Relaxed structures from a DFT study of interstitial H near the interface of HfO2/SiO2 on Si(110)

They can include metastable forms and reference structures, such as a clean host or a free molecule. Learned potentials proposed many of the starting structures, and made any amorphous part.

A periodic cell (H5Hf34O130Si122, charge -1), relaxed in r2SCAN:
291
Lattice="10.8885 0 0 0 11.549 0 -0.6497 0.8591 35.8661" pbc="T T T"
Si 2.378 5.829 0.191
Si 8.005 6.004 0.27
Si 1.151 7.885 0.337
Si 6.697 7.98 0.261
Si 2.505 9.838 0.307
Si 7.893 10.046 0.325
Si 6.75 3.965 0.368
Si 6.486 0.387 0.521
Si 2.576 2.122 0.479
Si 8.099 2.051 0.522
Si 1.219 0.214 0.599
Si 1.086 3.919 0.555
Si 3.915 5.956 2.093
Si 5.294 7.904 2.191
Si 5.349 4.067 2.298
Si 9.315 5.974 2.277
Si 10.698 7.907 2.296
Si 3.872 9.793 2.256
Si 9.309 9.851 2.269
Si 5.172 0.199 2.406
Si 9.415 2.098 2.435
Si 3.927 2.177 2.383
Si 10.741 0.171 2.475
Si 10.675 4.051 2.459
Si 2.579 5.985 4.123
Si 7.995 5.991 4.219
Si 1.173 7.889 4.218
Si 6.604 7.888 4.169
Si 2.554 9.791 4.224
Si 7.98 9.804 4.215
Si 1.234 0.183 4.319
Si 6.624 0.181 4.253
Si 7.967 2.116 4.274
Si 2.533 2.155 4.272
Si 1.195 4.086 4.314
Si 6.646 4.07 4.251
Si 3.899 5.979 6.105
Si 9.349 5.987 6.148
Si 5.268 7.89 6.105
Si 3.922 9.811 6.148
Si 5.266 0.197 6.162
Si 10.711 0.192 6.174
Si 3.92 2.134 6.165
Si 9.356 2.128 6.189
Si 5.27 4.063 6.152
Si 10.713 4.066 6.228
Si 10.73 7.893 6.161
Si 9.347 9.809 6.15
Si 1.215 0.193 8.043
Si 6.599 7.89 8.036
Si 6.62 0.204 8.081
Si 2.564 2.13 8.084
Si 7.989 2.131 8.116
Si 1.2 4.05 8.149
Si 6.626 4.053 8.075
Si 2.568 5.965 8.078
Si 7.979 5.985 8.053
Si 1.217 7.904 8.074
Si 2.575 9.823 8.086
Si 7.964 9.809 8.072
Si 9.403 5.999 9.918
Si 10.684 11.73 9.878
Si 3.885 2.139 10.034
Si 9.394 2.126 10.023
Si 5.302 4.03 10.02
Si 3.909 5.933 10.041
Si -0.15 7.921 9.979
Si 5.24 7.887 9.96
Si 9.337 9.819 9.987
Si 5.263 11.755 10.003
Si -0.172 4.075 10.078
Si 3.903 9.829 10.05
Si 6.85 4.023 11.82
Si 8.085 6 11.816
Si 6.696 7.878 11.785
Si 1.11 11.734 11.759
Si 2.352 2.172 11.854
Si 1.235 7.872 11.883
Si 6.663 11.774 11.884
Si 8.108 2.06 11.994
Si 2.537 5.945 11.995
Si 2.511 9.848 11.986
Si 8.026 9.825 11.958
Si 1.018 4.076 12.134
Si 5.359 4.101 13.534
Si 5.137 0.446 13.631
Si 3.814 2.347 13.6
Si 5.377 8.01 13.68
Si -0.131 11.715 13.715
Si 4.06 6.013 13.807
Si 9.279 6.004 13.822
Si -0.071 7.788 13.797
Si 4.091 9.926 13.759
Si 9.491 9.69 13.855
Si 9.224 1.902 14.125
Si 10.442 3.997 14.161
O 1.248 11.851 14.669
H 5.819 0.723 14.897
H 8.284 6.222 14.91
O 6.368 8.334 14.947
O 3.263 2.789 15.126
O 5.616 3.952 15.202
O 0.859 7.815 15.186
O 3.493 5.481 15.295
O 8.764 9.327 15.298
O 8.227 1.484 15.394
O 3.859 9.697 15.384
O 0.269 4.235 15.654
Si 4.09 4.034 15.85
Si 7.276 9.225 15.939
O 6.846 10.787 16.091
Si 1.259 11.543 16.247
O 0.434 10.159 16.395
Si 7.611 0.582 16.624
Si 0.929 8.627 16.578
Si 3.451 9.915 16.914
O 2.705 11.358 16.933
O 0.508 1.169 16.994
Si -0.121 4.511 17.193
O 2.42 8.686 17.208
O 9.41 5.396 17.332
O 7.183 8.484 17.349
O 4.039 3.921 17.433
O 6.523 1.409 17.518
O 8.795 11.651 17.62
O -0.056 8.014 17.669
O 10.418 3.176 18.028
O 1.071 5.268 17.984
O 4.546 9.93 18.102
Si 0.482 1.937 18.396
O 7.055 5.89 18.614
Si 8.644 5.762 18.69
O 1.942 2.319 18.995
Si 6.515 1.804 19.104
O 8.988 7.334 19.154
Hf 6.854 7.937 19.193
Si 10.485 8.005 19.23
O 7.313 3.17 19.317
Hf 3.661 3.721 19.358
Hf 9.124 11.137 19.488
O -0.104 1.013 19.624
Si 1.262 5.552 19.594
O 4.776 7.899 19.648
O 5.008 2.061 19.74
Si 4.241 9.478 19.657
O 2.846 5.584 19.829
O 10.392 9.45 19.949
O 7.728 9.629 19.857
O 7.265 0.613 19.958
O 0.601 6.994 19.979
O 9.006 4.987 20.065
O 2.746 9.816 20.113
O 0.585 4.371 20.456
O 5.035 4.788 20.489
Hf 7.01 4.553 20.712
O 5.255 10.103 20.745
O 6.724 6.721 20.995
Hf 1.625 1.463 21.066
O 3.004 2.965 21.132
Hf 4.504 6.644 21.429
O 9.045 11.296 21.517
Hf 6.93 10.764 21.612
O 3.194 12.038 21.779
Hf 10.111 4.674 21.911
Hf 4.601 2.125 21.992
O 6.407 3.069 22.034
O 3.098 7.97 21.992
O 0.738 11.202 21.969
O 9.572 7.427 22.077
Hf 2.504 10.002 22.134
Hf 10.012 9.428 22.215
O 8.088 5.027 22.516
O 7.826 9.193 22.556
O 5.676 12.022 22.588
O 9.466 2.885 22.657
O 1.029 2.167 22.809
O 3.419 5.58 22.791
Hf 7.756 7.121 22.812
O 0.962 8.786 22.93
O 0.55 5.538 22.974
O 5.626 7.408 23.081
Hf 10.153 0.888 23.221
Hf 1.796 6.981 23.447
O 3.762 2.905 23.712
Hf 7.595 2.933 23.734
O 3.804 10.023 23.733
O 8.253 0.992 23.873
O 9.801 10.49 23.863
O 5.997 4.697 24.425
Hf 4.028 4.841 24.546
Hf 5.002 11.689 24.549
Hf 4.904 8.504 24.613
O 6.322 10.132 24.554
O 6.061 1.905 24.731
Hf 1.917 2.303 24.736
O 8.351 6.748 24.745
O 3.347 7.141 24.808
O 0.197 1.143 24.991
O 3.151 0.768 25.216
O 2.077 4.292 25.25
O 0.687 6.825 25.329
Hf 8.305 10.55 25.4
O 7.975 3.533 25.63
Hf 7.158 5.447 26.022
O 5.875 7.083 25.973
O 9.774 9.248 25.993
Hf 9.812 7.364 26.116
O 8.889 12.039 26.481
O 3.887 5.428 26.62
O 4.538 9.246 26.566
O 5.359 11.829 26.568
Hf 6.445 2.345 26.709
O 1.594 2.056 26.849
Hf 1.755 5.706 26.795
O 7.396 9.784 27.005
O 4.401 2.598 27.058
Hf -0.083 12.07 27.054
O 8.586 6.154 27.327
Hf 3.294 0.809 27.369
O 6.22 4.285 27.388
Hf 4.471 7.327 27.443
O 1.734 10.86 27.351
O 0.146 4.664 27.538
O 2.466 7.583 27.577
Hf 5.763 10.196 27.895
O -0.092 7.401 27.958
Hf 1.122 9.061 28.266
Hf 4.379 4.117 28.437
O -0.386 1.747 28.509
O 6.768 1.707 28.515
O 2.458 4.618 28.46
O -0.511 10.453 28.473
Hf 1.064 3.068 28.662
O 5.416 8.48 28.892
O 4.339 11.425 28.859
Hf 9.775 5.656 28.965
O 4.883 6.034 29.004
O 2.758 1.976 29.153
O 7.988 11.303 29.549
O 8.289 4.561 29.707
Si 9.444 10.639 29.8
Si 7.183 1.119 29.957
O 0.217 4.346 30.113
O 1.634 8.866 30.088
O 4.724 3.345 30.313
O 9.102 9.167 30.282
H 2.484 11.307 30.443
Hf 3.908 0.95 30.599
O 9.741 6.745 30.621
Hf 5.351 7.198 30.604
O 8.2 2.135 30.688
O 5.907 0.739 30.843
O 10.313 11.451 30.887
Si 8.146 3.707 31.069
O 7.214 7.483 31.071
Si 8.766 7.889 31.182
O 3.984 8.409 31.273
Si 2.401 8.522 31.485
O 0.448 2.288 31.584
Si 0.062 3.872 31.672
Si 5.188 4.08 31.706
O 4.804 5.63 31.722
O 6.794 3.98 31.903
O 1.813 7.085 31.974
Si -0.201 0.872 32.102
O 9.399 4.029 32.081
O 3.491 11.995 32.501
O 1.098 4.652 32.644
O 9.029 8.336 32.724
O 2.125 9.581 32.658
O 4.422 3.189 32.841
O 9.325 1.14 32.941
O 0.888 11.776 33.087
Si 1.287 6.183 33.182
Si 2.358 11.096 33.185
O -0.186 6.597 33.69
Si 9.578 7.674 34.066
Si 4.33 3.078 34.444
Si 8.979 1.16 34.501
O 2.26 6.365 34.497
O 2.706 10.916 34.786
O 8.156 2.499 34.936
O 2.784 3.061 34.934
O 8.399 6.901 34.866
H 5.133 8.805 34.946
O 8.18 11.342 34.896
O 5.024 1.72 35.018
O 5.064 4.427 35.011
O 10.246 8.822 35.002
O -0.505 1.244 35.259
H -0.513 4.604 35.286

A periodic cell (H5Hf34O130Si122, charge -1), relaxed in r2SCAN:
291
Lattice="10.8885 0 0 0 11.549 0 -0.6497 0.8591 35.8661" pbc="T T T"
Si 2.413 5.848 0.124
Si 8.047 5.997 0.197
Si 6.72 7.964 0.223
Si 2.552 9.866 0.217
Si 6.78 3.952 0.294
Si 1.196 7.909 0.286
Si 7.916 10.021 0.318
Si 2.588 2.128 0.437
Si 1.232 0.22 0.532
Si 6.512 0.362 0.51
Si 8.116 2.036 0.482
Si 1.114 3.94 0.494
Si 3.934 5.957 2.048
Si 5.373 4.068 2.233
Si 9.343 5.972 2.222
Si 5.317 7.901 2.152
Si 3.897 9.797 2.194
Si 9.339 9.841 2.249
Si 3.943 2.18 2.343
Si 10.737 7.905 2.253
Si 5.19 0.202 2.385
Si 10.77 0.164 2.426
Si 9.443 2.094 2.389
Si 10.706 4.051 2.409
Si 2.602 5.981 4.088
Si 6.624 7.887 4.137
Si 6.648 0.182 4.227
Si 7.994 2.117 4.234
Si 2.555 2.156 4.239
Si 6.667 4.069 4.198
Si 8.02 5.991 4.172
Si 1.197 7.885 4.186
Si 2.577 9.789 4.173
Si 8.002 9.802 4.192
Si 1.256 0.182 4.279
Si 1.213 4.085 4.277
Si 5.287 0.197 6.135
Si 10.732 0.191 6.141
Si 3.94 2.135 6.136
Si 5.295 4.061 6.113
Si 3.919 5.976 6.075
Si 9.365 5.987 6.113
Si 5.288 7.888 6.077
Si 10.75 7.891 6.133
Si 3.94 9.81 6.11
Si 9.366 9.808 6.129
Si 9.374 2.128 6.159
Si 10.731 4.067 6.196
Si 1.23 0.193 8.019
Si 6.643 4.052 8.047
Si 7.996 5.985 8.025
Si 6.614 7.89 8.016
Si 6.636 0.203 8.059
Si 2.58 2.131 8.059
Si 8.008 2.13 8.092
Si 1.214 4.051 8.124
Si 2.586 5.964 8.054
Si 1.233 7.902 8.053
Si 2.592 9.822 8.056
Si 7.983 9.809 8.054
Si 9.416 5.999 9.898
Si 5.253 7.888 9.945
Si 10.702 11.729 9.863
Si 3.896 2.139 10.014
Si 9.407 2.124 10.008
Si 5.315 4.03 9.998
Si 3.92 5.934 10.024
Si -0.132 7.921 9.967
Si 3.913 9.829 10.031
Si 9.352 9.817 9.974
Si 5.275 11.754 9.979
Si -0.157 4.075 10.061
Si 2.365 2.173 11.842
Si 6.857 4.023 11.807
Si 8.092 6 11.795
Si 6.702 7.88 11.778
Si 1.121 11.734 11.754
Si 1.245 7.874 11.883
Si 8.038 9.824 11.947
Si 6.672 11.773 11.862
Si 8.117 2.059 11.983
Si 2.549 5.946 11.984
Si 2.528 9.849 11.98
Si 1.027 4.075 12.125
Si 5.369 4.101 13.53
Si 5.153 0.449 13.616
Si 3.824 2.347 13.593
Si 5.388 8.01 13.686
Si -0.127 11.714 13.712
Si 4.07 6.011 13.803
Si 9.282 6.004 13.805
Si -0.067 7.788 13.801
Si 4.107 9.93 13.767
Si 9.493 9.69 13.859
Si 9.224 1.898 14.126
Si 10.437 3.996 14.159
O 1.243 11.853 14.675
H 5.863 0.737 14.864
H 8.28 6.222 14.886
O 6.376 8.331 14.956
O 3.271 2.787 15.117
O 5.62 3.95 15.199
O 0.846 7.806 15.201
O 3.498 5.477 15.288
O 8.761 9.334 15.3
O 8.24 1.483 15.407
O 3.885 9.717 15.395
O 0.24 4.239 15.661
Si 4.093 4.031 15.851
Si 7.274 9.235 15.951
O 6.843 10.798 16.093
Si 1.253 11.541 16.254
O 0.432 10.153 16.395
Si 7.614 0.584 16.64
Si 0.929 8.624 16.591
Si 3.456 9.924 16.923
O 2.7 11.361 16.936
O 0.5 1.162 17.006
Si -0.161 4.505 17.201
O 2.429 8.688 17.2
O 9.368 5.389 17.339
O 4.034 3.918 17.433
O 7.174 8.51 17.369
O 6.532 1.416 17.536
O 8.789 11.638 17.639
O -0.039 8.018 17.701
O 10.387 3.163 18.027
O 1.023 5.264 17.999
O 4.536 9.946 18.124
Si 0.466 1.938 18.406
O 7.029 5.911 18.64
Si 8.619 5.776 18.702
O 1.924 2.332 19.003
Si 6.508 1.812 19.125
O 8.973 7.347 19.155
Hf 6.838 7.959 19.218
O 7.296 3.184 19.339
Si 10.476 8.004 19.258
Hf 3.653 3.726 19.367
Hf 9.117 11.128 19.511
O -0.116 1.016 19.638
Si 1.224 5.527 19.612
O 4.762 7.923 19.678
Si 4.235 9.506 19.687
O 4.998 2.064 19.754
O 2.808 5.566 19.829
O 7.723 9.63 19.91
O 7.261 0.626 19.985
O 0.564 6.968 20.012
O 10.389 9.449 19.977
O 8.982 5.004 20.078
O 2.741 9.835 20.144
O 0.549 4.342 20.473
O 5.013 4.82 20.495
Hf 6.982 4.572 20.728
O 5.259 10.133 20.765
O 6.703 6.754 21.025
Hf 1.599 1.482 21.086
O 2.993 2.972 21.142
Hf 4.491 6.67 21.462
O 9.045 11.303 21.533
Hf 6.922 10.806 21.661
O 3.162 12.046 21.802
Hf 10.076 4.68 21.925
Hf 4.572 2.118 22.02
O 3.077 7.983 22.017
O 0.716 11.219 21.998
O 6.369 3.079 22.053
O 9.534 7.472 22.102
Hf 2.482 10.014 22.168
Hf 9.995 9.463 22.266
O 8.053 5.047 22.516
O 5.62 12.013 22.644
O 9.437 2.912 22.704
O 7.804 9.248 22.651
O 1.011 2.183 22.833
O 3.4 5.583 22.801
Hf 7.731 7.145 22.84
O 0.52 5.555 22.969
O 0.941 8.798 22.961
O 5.601 7.43 23.129
Hf 10.13 0.914 23.244
Hf 1.767 6.986 23.465
O 3.744 2.89 23.744
O 8.181 0.981 23.789
Hf 7.553 2.928 23.754
O 3.751 10.017 23.794
O 9.811 10.549 23.908
O 5.962 4.685 24.449
Hf 3.997 4.857 24.564
O 6.246 10.132 24.628
Hf 4.933 11.691 24.615
O 8.325 6.671 24.747
Hf 4.864 8.492 24.686
O 6.039 1.871 24.794
Hf 1.892 2.317 24.777
O 3.323 7.113 24.831
O 0.15 1.21 25.025
O 3.09 0.763 25.284
O 2.076 4.295 25.275
O 0.686 6.805 25.334
Hf 8.219 10.548 25.389
O 7.943 3.523 25.645
O 9.569 9.145 25.879
Hf 7.123 5.453 26.032
O 5.835 7.091 26.035
Hf 9.796 7.308 26.119
O 8.802 12.086 26.421
O 3.889 5.429 26.669
O 4.504 9.237 26.666
O 5.259 11.801 26.66
Hf 6.442 2.334 26.751
Hf 1.743 5.723 26.836
O 1.588 2.078 26.903
O 7.341 9.858 27.064
Hf -0.183 12.112 27.066
O 4.388 2.568 27.168
O 8.56 6.137 27.339
Hf 3.219 0.788 27.447
O 6.221 4.273 27.412
Hf 4.426 7.347 27.546
O 1.685 10.907 27.513
O 0.135 4.693 27.577
O 2.431 7.513 27.646
O -0.121 7.421 27.961
Hf 5.737 10.2 27.985
O 10.227 10.453 28.288
Hf 4.388 4.167 28.419
O -0.471 1.815 28.483
O 2.452 4.562 28.486
Hf 1.043 9.101 28.485
O 6.785 1.726 28.558
Hf 1.038 3.059 28.71
Hf 9.775 5.706 28.974
O 5.388 8.488 29.028
O 4.307 11.452 29.032
O 4.887 6.036 29.074
O 2.647 1.856 29.284
O 8.129 11.381 29.527
O 8.255 4.681 29.767
Si 9.496 10.455 29.769
Si 7.363 1.166 29.954
O 2.287 8.941 30
H -0.034 9.235 30.023
O 0.185 4.367 30.137
O 8.599 9.184 30.248
O 4.72 3.275 30.307
Hf 4.159 1.147 30.595
O 8.353 2.232 30.645
O 9.78 6.864 30.587
Hf 5.387 7.164 30.708
O -0.539 11.395 30.825
O 6.084 0.881 30.916
Si 8.171 3.775 31.091
Si 8.702 7.889 31.188
O 7.231 7.233 31.265
Si 2.596 8.479 31.514
O 0.386 2.287 31.579
Si 0.048 3.883 31.691
Si 5.192 4.022 31.711
O 4.751 5.542 31.742
O 4.191 8.353 31.686
O 6.788 3.919 31.914
O 1.893 7.04 31.855
Si -0.258 0.844 32.038
O 9.399 4.103 32.135
O 3.308 11.786 32.117
O 1.119 4.649 32.639
O 2.017 9.499 32.626
O 9.067 8.421 32.686
O 4.437 3.034 32.792
O 9.271 1.078 32.891
O 0.839 11.761 33.039
Si 1.336 6.202 33.106
Si 2.27 11.023 33.087
O -0.127 6.668 33.6
Si 9.625 7.723 34.005
Si 4.357 3.019 34.414
O 2.301 6.398 34.43
Si 8.975 1.133 34.46
O 2.73 10.956 34.663
O 8.456 6.922 34.805
O 8.15 2.472 34.889
O 2.813 3.042 34.898
O 5.116 4.375 34.919
H 5.155 8.813 34.908
O 8.201 11.315 34.889
O 5.034 1.659 34.997
O -0.609 8.855 34.968
O -0.496 1.256 35.195
H -0.491 4.631 35.228

A periodic cell (H5Hf34O130Si122, charge -1), relaxed in r2SCAN:
291
Lattice="10.8885 0 0 0 11.549 0 -0.6497 0.8591 35.8661" pbc="T T T"
Si 2.416 5.857 0.145
Si 8.042 6.03 0.208
Si 6.772 8.029 0.198
Si 2.582 9.852 0.247
Si 8.02 10.09 0.172
Si 6.817 3.963 0.285
Si 1.196 7.916 0.283
Si 8.194 2.06 0.407
Si 6.584 0.388 0.462
Si 2.618 2.137 0.461
Si 1.136 3.942 0.526
Si 1.286 0.219 0.564
Si 3.979 5.98 2.035
Si 5.364 7.934 2.135
Si 5.41 4.08 2.226
Si 9.362 5.99 2.222
Si 10.751 7.925 2.248
Si 3.938 9.816 2.207
Si 9.38 9.88 2.182
Si 3.992 2.186 2.347
Si 5.258 0.214 2.352
Si 9.476 2.099 2.362
Si 10.72 4.065 2.424
Si 10.822 0.181 2.451
Si 2.639 6 4.077
Si 6.66 7.908 4.125
Si 8.043 9.822 4.144
Si 6.682 0.195 4.216
Si 8.028 2.128 4.213
Si 2.595 2.168 4.241
Si 6.699 4.082 4.195
Si 8.046 6.007 4.173
Si 1.228 7.904 4.173
Si 2.614 9.807 4.182
Si 1.293 0.198 4.305
Si 1.251 4.1 4.274
Si 5.318 0.209 6.127
Si 3.971 2.148 6.14
Si 9.403 2.143 6.147
Si 5.325 4.075 6.111
Si 3.951 5.992 6.069
Si 9.397 5.999 6.11
Si -0.107 7.905 6.122
Si 5.322 7.904 6.07
Si 3.971 9.822 6.117
Si 9.395 9.822 6.101
Si 10.76 0.205 6.152
Si 10.765 4.079 6.194
Si 1.255 0.204 8.03
Si 6.669 4.064 8.048
Si 2.613 5.976 8.049
Si 8.026 5.995 8.023
Si 1.258 7.914 8.048
Si 6.643 7.9 8.011
Si 8.012 9.819 8.036
Si 6.664 0.214 8.053
Si 2.607 2.142 8.062
Si 8.035 2.143 8.084
Si 1.24 4.061 8.126
Si 2.617 9.833 8.059
Si 9.439 6.006 9.9
Si 5.277 7.897 9.94
Si -0.164 11.739 9.871
Si 3.919 2.148 10.018
Si 9.428 2.134 10.007
Si 5.338 4.039 10
Si 3.942 5.943 10.024
Si -0.109 7.928 9.962
Si 3.936 9.838 10.032
Si 9.376 9.826 9.965
Si 5.299 11.764 9.974
Si -0.133 4.082 10.064
Si 6.872 4.03 11.816
Si 8.111 6.005 11.797
Si 6.722 7.885 11.777
Si 1.14 11.744 11.763
Si 2.39 2.18 11.852
Si 1.264 7.88 11.881
Si 8.056 9.831 11.938
Si 6.689 11.779 11.861
Si 8.133 2.067 11.983
Si 2.57 5.952 11.988
Si 2.544 9.856 11.978
Si 1.047 4.08 12.132
Si 5.389 4.103 13.549
Si 5.169 0.444 13.619
Si 3.846 2.348 13.609
Si 5.402 8.011 13.681
Si -0.115 11.723 13.718
Si 4.086 6.011 13.812
Si 9.299 6.008 13.807
Si -0.056 7.795 13.794
Si 4.116 9.928 13.765
Si 9.505 9.698 13.854
Si 9.232 1.904 14.129
Si 10.454 3.999 14.168
O 1.249 11.868 14.691
H 5.886 0.717 14.866
H 8.301 6.23 14.893
O 6.385 8.341 14.954
O 3.29 2.788 15.136
O 5.636 3.957 15.223
O 0.85 7.811 15.201
O 3.513 5.482 15.302
O 8.77 9.346 15.298
O 8.244 1.487 15.412
O 3.88 9.703 15.393
O 0.248 4.236 15.68
Si 4.107 4.036 15.867
Si 7.286 9.235 15.95
O 6.854 10.796 16.121
Si 1.261 11.543 16.265
O 0.434 10.159 16.403
Si 7.616 0.595 16.646
Si 0.923 8.626 16.59
Si 3.454 9.91 16.92
O 2.709 11.353 16.943
O 0.515 1.158 17.036
Si -0.146 4.501 17.219
O 2.42 8.682 17.208
O 9.384 5.384 17.368
O 7.183 8.489 17.361
O 6.525 1.422 17.54
O 4.035 3.924 17.455
O -0.057 8.022 17.694
O 8.793 11.668 17.655
O 1.042 5.255 18.02
O 10.399 3.162 18.052
O 4.53 9.92 18.127
Si 0.47 1.933 18.432
O 7.029 5.898 18.643
Si 8.618 5.763 18.722
O 1.924 2.33 19.04
Si 6.492 1.812 19.129
O 8.967 7.338 19.171
Hf 6.83 7.945 19.203
Si 10.467 8.005 19.25
O 7.284 3.181 19.354
Hf 3.643 3.711 19.384
Hf 9.105 11.142 19.52
Si 1.232 5.54 19.63
O -0.115 1.015 19.667
O 4.753 7.906 19.691
Si 4.212 9.483 19.685
O 4.985 2.06 19.768
O 2.816 5.569 19.866
O 7.701 9.636 19.876
O 7.244 0.623 19.987
O 0.57 6.985 20.006
O 10.369 9.449 19.976
O 8.973 4.999 20.106
O 2.719 9.813 20.15
O 0.551 4.364 20.501
O 5.004 4.793 20.529
Hf 6.976 4.558 20.752
O 5.222 10.126 20.766
O 6.69 6.727 21.023
Hf 1.592 1.48 21.125
O 2.985 2.969 21.18
Hf 4.47 6.647 21.469
Hf 6.893 10.781 21.633
O 9.021 11.306 21.551
O 3.159 12.038 21.812
Hf 10.076 4.685 21.952
O 3.057 7.967 22.032
O 0.706 11.199 22.019
Hf 4.563 2.117 22.059
O 6.372 3.062 22.071
O 9.54 7.44 22.1
Hf 9.985 9.433 22.238
Hf 2.481 10.002 22.174
O 8.053 5.033 22.562
O 7.783 9.209 22.569
O 9.446 2.885 22.696
O 5.637 12.007 22.654
O 3.382 5.582 22.847
Hf 7.715 7.147 22.824
O 1.011 2.14 22.899
O 0.514 5.551 23.015
O 0.929 8.792 22.977
O 5.588 7.428 23.118
Hf 10.126 0.881 23.275
Hf 1.76 6.991 23.5
O 3.715 2.882 23.784
Hf 7.569 2.929 23.761
O 3.781 10.027 23.782
O 8.227 0.999 23.922
O 9.747 10.474 23.899
O 5.937 4.704 24.443
Hf 3.972 4.827 24.595
O 6.304 10.127 24.62
Hf 4.989 11.674 24.635
Hf 4.874 8.501 24.675
O 6.021 1.899 24.777
Hf 1.877 2.261 24.849
O 8.296 6.83 24.769
O 3.307 7.166 24.856
O 0.144 1.115 25.072
O 3.133 0.733 25.32
O 2.021 4.254 25.322
O 0.636 6.796 25.392
Hf 8.289 10.525 25.448
O 7.932 3.546 25.65
Hf 7.119 5.477 26.018
O 5.802 7.071 26.024
Hf 9.775 7.405 26.148
O 9.84 9.309 26.081
O 8.801 12.018 26.553
Hf 6.412 2.368 26.737
O 3.81 5.428 26.679
O 4.524 9.263 26.651
O 5.379 11.811 26.683
Hf 1.665 5.637 26.876
O 1.552 1.994 26.967
O 7.377 9.64 27.006
O 4.351 2.563 27.123
Hf -0.151 12.045 27.131
O 8.548 6.162 27.314
O 6.154 4.318 27.362
Hf 3.243 0.767 27.465
Hf 4.399 7.348 27.5
O 1.672 10.832 27.451
O 0.087 4.615 27.628
O 2.391 7.552 27.651
O -0.159 7.391 27.998
Hf 5.835 10.174 27.986
Hf 1.041 9.05 28.314
Hf 4.342 4.136 28.425
O -0.493 1.752 28.537
O 2.404 4.488 28.502
O 6.679 1.878 28.598
O 10.279 10.425 28.597
Hf 0.984 2.993 28.903
Hf 9.721 5.677 28.982
O 5.393 8.466 28.972
O 4.301 11.391 29.032
O 4.813 6.032 29.05
O 2.676 1.822 29.254
O 7.767 11.299 29.373
O 8.228 4.585 29.714
Si 9.181 10.543 29.811
Si 7.206 1.192 29.945
O 1.664 8.944 30.116
O 8.629 9.079 30.131
O 0.192 4.506 30.154
O 4.64 3.266 30.312
Hf 4.066 1.077 30.628
O 8.289 2.146 30.636
O 9.67 6.808 30.614
Hf 5.28 7.158 30.678
H 1.033 11.818 30.802
O 5.99 0.894 30.955
Si 8.139 3.705 31.062
O 9.752 11.264 31.102
Si 8.625 7.87 31.194
O 0.454 2.372 31.299
O 7.114 7.315 31.278
O 3.946 8.392 31.378
Si 2.35 8.461 31.513
Si 0.021 3.904 31.674
Si 5.148 4.011 31.701
O 4.716 5.542 31.734
Si -0.011 12.296 31.815
O 6.749 3.9 31.862
O 1.793 6.981 31.877
O 9.36 4.078 32.084
O 3.379 11.664 32.18
O 1.055 4.609 32.705
O 9.037 8.429 32.665
O 1.953 9.453 32.715
O 4.405 3.047 32.8
O 9.621 1.355 32.85
O 0.897 11.804 33.138
Si 1.273 6.162 33.156
Si 2.276 10.986 33.151
O -0.182 6.659 33.627
Si 9.597 7.75 34.003
Si 9.111 1.228 34.337
Si 4.369 3.046 34.424
O 2.272 6.387 34.441
O 2.792 10.892 34.71
O 8.246 11.411 34.709
O 8.231 2.542 34.811
O 8.422 6.961 34.794
O 2.833 3.082 34.92
O 5.147 4.398 34.907
H 5.193 8.836 34.895
O 5.051 1.684 34.984
O -0.609 8.872 34.959
O -0.516 1.253 35.323
H -0.46 4.633 35.253
